ScIrRhSi2 (I-4m2)

ScIrRhSi2 was derived from ScRh2Si2 (I4/mmm; itself a constructed crystal) by replacing 50% of the Rh by Cu in an ordered pattern, then replacing Cu by Ir.

r2SCAN: meta-GGA DFT (our DFT code), gave the structure
HSE06: hybrid DFT (our DFT code), relaxed for itself
PBEsol: plane-wave DFT (our DFT code), relaxed for itself
SevenNet-l3i5: machine-learned potential, relaxed for itself

Computing times, on virtual CPUs of a shared AMD EPYC server
Method | k-points | One run
r2SCAN (our DFT code) | 10×10×10 | 45 s on 1 CPU
r2SCAN (VASP) | 10×10×10 | not given
PBEsol (our DFT code) | 10×10×10 | 39 s on 1 CPU
r2SCAN-L (VASP) | 10×10×10 | not given
rSCAN (VASP) | 10×10×10 | not given
HSE06 (our DFT code) | 8×8×8 | 44 s on 4 CPUs
SevenNet-l3i5 | n/a | under 1 s on 1 CPU
PBEsol+DMFT (w2dynamics) | 12×12×12 | not given
One run is the wall time to compute the 5-atom cell from scratch, at fixed geometry with those k-points, plus any analysis of its bands, orbitals and charges, which differs between methods. DMFT's k-points and times are for primitive cells, which can have fewer atoms, and one run covers its bands and all the iterations of its loop.

HSE06 tends to make a metal's bands too wide and its moments too large, so a GGA is often nearer to measurement. The density of states is a broadened average over interpolated bands, and can be 20% or more from the value at the Fermi level itself.

{"space_group": "I-4m2 (No. 119)", "abc_angstrom": [3.988, 3.988, 9.745], "angles": [90, 90, 90], "sites": [["Si", "4e", 0, 0, 0.3803], ["Sc", "2a", 0, 0, 0], ["Ir", "2d", 0.5, 0, 0.25], ["Rh", "2c", 0, 0.5, 0.25]]}

Property | r2SCAN | HSE06 | PBEsol | SevenNet-l3i5
Formation energy (eV/atom) | −1.085 | −1.204 | −1.048 | −1.022
Volume per atom (Å³) | 15.50 | 15.37 | 15.32 | 15.78
Bulk modulus (GPa) | n/a | 193 | 189 | 169
Density of states at E_F (states/eV per atom) | 0.37 | 0.30 | 0.39 | n/a
Shear modulus (GPa) | n/a | 101 | 91 | 48
Debye temperature from elasticity (K) | n/a | 459 | 436 | 320
Highest phonon at Γ (cm⁻¹) | 532 | 538 | 539 | 486

It has no band gap in r2SCAN. It has none in HSE06 either. Dynamical mean-field theory (PBEsol+DMFT in w2dynamics; U = 4.5 eV and J = 0.67 eV on Rh d) describes the paramagnet at 600 K. Such results depend on U and J. The paramagnet is a Fermi liquid. It has a mass enhancement of 1.0 and no large unscreened d moment.

At 0 K, r2SCAN finds no imaginary vibration at the zone centre.